Relaxed structures from a DFT study of Ga on Zr's site in ZrN (Fm-3m)

They can include metastable forms and reference structures, such as a clean host or a free molecule. Learned potentials proposed many of the starting structures, and made any amorphous part.

A periodic cell (GaN64Zr63), relaxed in PBEsol:
128
Lattice="0 9.1045 9.1045 9.1045 0 9.1045 9.1045 9.1045 0" pbc="T T T"
N 9.102 9.106 2.2
N 2.275 2.279 2.277
Zr 4.545 2.292 2.254
N 4.55 4.554 2.271
Zr 6.848 4.559 2.29
N 6.825 6.828 2.277
Zr 6.844 9.106 2.291
Zr 11.36 9.106 2.291
Zr 6.812 6.851 4.547
Zr 11.393 6.851 4.547
N 6.834 9.106 4.549
N 11.37 9.106 4.549
Zr 11.393 11.361 4.547
Zr 4.55 0.001 4.552
N 4.55 2.273 4.552
Zr 6.812 2.256 4.557
N 2.269 4.554 4.552
Zr 4.55 4.554 4.552
N 6.831 4.554 4.552
Zr 9.102 4.554 4.552
N 4.55 6.835 4.552
N 9.102 6.839 4.55
Zr 9.102 9.106 4.586
N 9.102 11.373 4.55
N 6.825 2.279 6.826
Zr 9.102 2.293 6.846
Zr 6.848 4.549 6.813
Zr 11.357 4.549 6.813
N 4.55 4.554 6.833
N 9.102 4.551 6.836
N 2.275 6.828 6.826
Zr 4.545 6.815 6.849
N 6.817 6.821 6.819
Zr 9.102 6.81 6.844
N 11.387 6.821 6.819
Zr 13.66 6.815 6.849
N 4.548 9.106 6.837
Zr 6.842 9.106 6.808
N 9.102 9.106 6.83
Zr 11.362 9.106 6.808
N 13.656 9.106 6.837
N 6.817 11.391 6.819
Zr 9.102 11.402 6.844
N 11.387 11.391 6.819
Zr 13.66 11.397 6.849
N 9.102 13.661 6.836
Zr 11.357 13.663 6.813
Zr 9.102 15.918 6.846
Ga 9.102 0.001 9.104
N 9.102 2.202 9.104
Zr 4.55 4.554 9.104
N 6.835 4.552 9.104
Zr 9.102 4.587 9.104
N 11.369 4.552 9.104
Zr 13.655 4.554 9.104
Zr 2.29 6.848 9.104
N 4.547 6.838 9.104
Zr 6.806 6.846 9.104
N 9.102 6.832 9.104
Zr 11.398 6.846 9.104
N 13.657 6.838 9.104
Zr 15.915 6.848 9.104
N 2.198 9.106 9.104
Zr 4.584 9.106 9.104
N 6.829 9.106 9.104
Zr 9.102 9.106 9.104
N 11.376 9.106 9.104
Zr 13.621 9.106 9.104
N 16.006 9.106 9.104
Zr 2.29 11.364 9.104
N 4.547 11.374 9.104
Zr 6.806 11.366 9.104
N 9.102 11.38 9.104
Zr 11.398 11.366 9.104
N 13.657 11.374 9.104
Zr 15.915 11.364 9.104
Zr 9.102 13.625 9.104
N 6.835 13.66 9.104
N 11.369 13.66 9.104
N 9.102 16.01 9.104
Zr 9.102 2.293 11.362
Zr 6.848 4.549 11.395
Zr 11.357 4.549 11.394
N 9.102 4.551 11.372
Zr 4.545 6.815 11.359
N 6.817 6.821 11.389
Zr 9.102 6.81 11.364
N 11.387 6.821 11.389
Zr 13.66 6.815 11.359
N 4.549 9.106 11.371
Zr 6.842 9.106 11.4
N 9.102 9.106 11.377
Zr 11.362 9.106 11.4
N 13.656 9.106 11.371
N 6.817 11.391 11.389
Zr 9.102 11.402 11.364
N 11.387 11.391 11.389
Zr 13.66 11.397 11.359
N 15.929 11.384 11.382
N 9.102 13.661 11.372
Zr 11.357 13.663 11.394
N 13.655 13.658 11.375
Zr 9.102 15.918 11.362
N 11.38 15.933 11.382
Zr 9.102 9.106 13.622
Zr 9.102 4.554 13.656
N 9.102 6.839 13.658
Zr 6.812 6.851 13.661
Zr 11.393 6.851 13.661
N 6.834 9.106 13.659
N 11.37 9.106 13.659
Zr 13.655 9.106 13.656
N 9.102 11.373 13.658
Zr 11.393 11.361 13.661
N 13.655 11.377 13.656
Zr 15.916 11.361 13.651
N 11.374 13.658 13.656
Zr 13.655 13.658 13.656
N 15.935 13.658 13.656
N 13.655 15.939 13.656
Zr 6.844 9.106 15.917
Zr 11.36 9.106 15.917
N 11.38 11.384 15.931
N 13.655 13.658 15.937
Zr 15.952 13.663 15.918
N 15.929 15.933 15.931
N 9.102 9.106 16.008
Zr 13.65 11.397 15.954
